Relaxed point defects in LaSbS3 (P212121)

Each is one defect in a periodic cell, named by the atoms that it adds and removes. Nearby atoms may have rearranged, and its site needn't be the most stable one. Unless it was free, the lattice is the bulk crystal's, which may come from another functional.

La in place of one S atom (La17S47Sb16, charge +4, atomic moments summing to 0.5 μB), loosely relaxed in r2SCAN:
80
Lattice="7.6778 -8.8288 0 7.6778 8.8288 0 0 0 14.4976" pbc="T T T"
S 5.067 -0.929 0.595
S 5.119 3.356 0.628
S 12.69 -0.92 0.705
S 5.012 -5.64 1.138
S 8.015 -7.852 1.26
La 10.768 -3.287 1.256
S 7.734 -3.111 1.315
La 3.138 -3.323 1.374
S 7.806 1.104 1.368
S 7.829 5.652 1.369
La 3.227 1.166 1.493
La 10.712 1.047 1.56
Sb 6.596 -0.703 2.501
Sb 14.317 -0.684 2.488
Sb 6.629 3.814 2.522
Sb 6.735 -4.859 2.726
S 10.064 -1.374 3.432
S 10.024 3.22 3.44
S 10.103 -5.54 3.485
S 2.5 -1.329 3.539
S 5.013 5.378 3.683
S 5.042 -3.366 3.791
S 5.022 0.933 3.807
S 12.676 0.927 3.827
Sb 8.542 -7.214 4.607
Sb 8.572 1.346 4.646
Sb 8.583 5.899 4.586
Sb 8.515 -2.838 4.739
La 12.047 -1.223 5.626
La 11.95 3.228 5.576
S 7.254 7.748 5.628
La 4.437 3.191 5.739
S 7.303 -0.994 5.818
S 7.381 3.107 5.775
S 7.187 -5.662 5.983
La 4.328 -1.072 5.951
S 2.445 1.17 6.405
S 10.074 1.017 6.621
S 10.012 5.491 6.599
S 10.02 -3.126 6.69
S 6.272 4.919 7.759
S 6.224 -3.062 7.897
S 6.204 0.987 7.88
La 8.051 7.2 8.167
La 8.439 -5.069 8.479
S 12.721 -0.99 8.48
S 11.576 3.003 8.494
La 8.431 3.106 8.476
La 8.234 -0.976 8.594
S 3.544 3.096 8.61
S 3.261 -0.861 8.887
S 7.787 -7.768 9.03
Sb 4.906 -3.981 9.692
Sb 4.807 0.855 9.841
Sb 4.848 4.847 9.775
Sb 13.177 0.827 9.985
S 9.184 -2.908 10.539
S 8.983 5.674 10.644
S 8.918 1.087 10.671
S 6.699 -5.189 10.932
S 6.459 3.355 10.956
S 6.289 -0.929 11.075
La 1.714 0.08 11.283
Sb 10.74 -1.292 11.841
Sb 10.35 2.821 11.832
Sb 3.471 -2.343 11.872
S 14.363 -0.5 11.873
Sb 10.422 -5.579 11.978
La 7.285 -2.97 12.871
S 11.853 -3.21 12.981
S 3.761 1.248 13.006
La 7.151 5.588 13.052
La 6.84 1.178 13.168
S 11.527 1.176 13.153
S 4.462 -3.982 13.302
La 6.502 -6.989 13.614
S 1.852 -1.6 13.731
S 8.876 3.282 13.725
S 9.185 -1.053 13.75
S 8.987 -5.173 13.888

Sb in place of one S atom (La16S47Sb17, charge -1), loosely relaxed in r2SCAN:
80
Lattice="7.6778 -8.8288 0 7.6778 8.8288 0 0 0 14.4976" pbc="T T T"
S 5.049 -5.363 0.762
S 5.263 -1.091 0.786
S 12.684 -1.14 0.793
S 5.313 3.453 0.756
Sb 8.034 -7.6 1.182
S 7.94 -3.447 1.363
S 7.941 1.061 1.377
La 10.88 1.121 1.385
S 7.98 5.73 1.363
La 10.879 -3.346 1.458
La 3.593 1.173 1.611
La 3.315 -3.226 1.679
Sb 6.826 -5.379 2.433
Sb 6.836 -0.747 2.64
Sb 14.24 -0.699 2.633
Sb 6.839 3.949 2.625
S 10.21 3.259 3.427
S 10.168 -1.316 3.45
S 10.289 -5.68 3.592
S 2.506 -1.03 3.592
S 12.695 1.023 3.776
S 5.101 5.287 3.84
S 5.328 0.954 3.904
S 5.095 -3.175 4.015
Sb 8.631 -7.281 4.683
Sb 8.55 -2.928 4.713
Sb 8.648 1.614 4.658
Sb 8.587 6.156 4.701
La 12.029 -1.107 5.71
La 12.142 3.418 5.711
S 7.398 -5.475 5.878
La 4.492 -1.122 5.891
S 7.494 -1.057 5.916
La 4.497 3.247 5.92
S 7.444 3.349 5.872
S 7.315 7.843 5.905
S 10.144 -3.311 6.542
S 10.197 1.246 6.508
S 2.43 1.17 6.614
S 10.025 5.681 6.621
S 6.329 5.388 7.935
S 6.322 -3.305 7.986
S 6.307 1.043 7.99
S 14.01 1.06 7.969
S 11.247 -1.175 8.533
La 8.322 -5.497 8.595
La 8.336 3.333 8.642
S 11.295 3.314 8.555
La 8.327 7.749 8.605
S 3.601 -1.159 8.669
La 8.281 -1.089 8.695
S 3.595 3.262 8.656
Sb 4.761 -3.762 9.808
Sb 12.448 0.556 9.759
Sb 4.826 5.034 9.817
Sb 4.785 0.612 9.873
S 1.379 1.226 10.542
S 8.951 -3.194 10.699
S 8.986 1.216 10.689
S 8.965 5.597 10.674
S 14.042 -1.084 10.895
S 6.388 -5.333 10.986
S 6.406 3.429 11.012
S 6.392 -0.984 11.054
Sb 2.853 -1.652 11.899
Sb 10.566 -1.676 11.9
Sb 2.954 2.828 11.9
Sb 10.576 2.8 11.922
La 7.074 -7.696 12.656
S 11.762 -3.444 13.127
La 7.015 -3.318 13.082
S 11.797 1.046 13.115
La 7.091 1.067 13.08
La 7.084 5.476 13.074
S 3.993 -3.341 13.246
S 4.09 1.085 13.215
S 8.955 -5.532 13.59
S 1.189 -1.103 13.589
S 9.025 -1.216 13.752
S 9 3.179 13.765
